Relaxed point defects in IrOsZnV (F-43m)

Each is one defect in a periodic cell, named by the atoms that it adds and removes. Nearby atoms may have rearranged, and its site needn't be the most stable one. Unless it was free, the lattice is the bulk crystal's, which may come from another functional.

One interstitial H atom (HIr8Os8V8Zn8), relaxed in r2SCAN with the lattice free:
33
Lattice="-0.0051 6.017 6.0107 6.0103 0.0009 6.0047 0.0067 6.0168 -6.0105" pbc="T T T"
Ir 1.507 4.511 -1.523
Os 1.509 7.52 -1.52
V 3.117 6.014 -0.1
H 1.581 6.027 0.894
Ir 1.493 1.504 1.475
Os 1.494 4.435 1.482
Ir 4.498 4.509 1.471
Os 4.5 7.524 1.47
Ir 1.497 7.616 1.489
Os 1.495 10.528 1.475
V 3.001 2.998 2.986
Zn 5.999 3.03 2.988
Zn 2.987 6.017 2.975
V 6.013 6.015 2.971
V 3.006 9.034 2.989
Zn 6.002 9.004 2.987
Ir 4.512 1.497 4.466
Ir 1.49 4.508 4.48
Os 4.49 4.513 4.465
Os 1.49 7.523 4.481
Ir 4.491 7.52 4.466
Os 4.513 10.54 4.467
Zn 5.936 6.014 5.946
Zn 3.011 3.02 5.97
V 5.995 3.007 5.972
Zn -0.003 6.016 5.994
V 2.991 6.014 5.986
Zn 3.011 9.014 5.971
V 5.993 9.03 5.968
Ir 4.501 4.507 7.49
Os 4.505 7.526 7.49
Zn 2.983 6.017 8.975
V 5.993 6.015 9.001
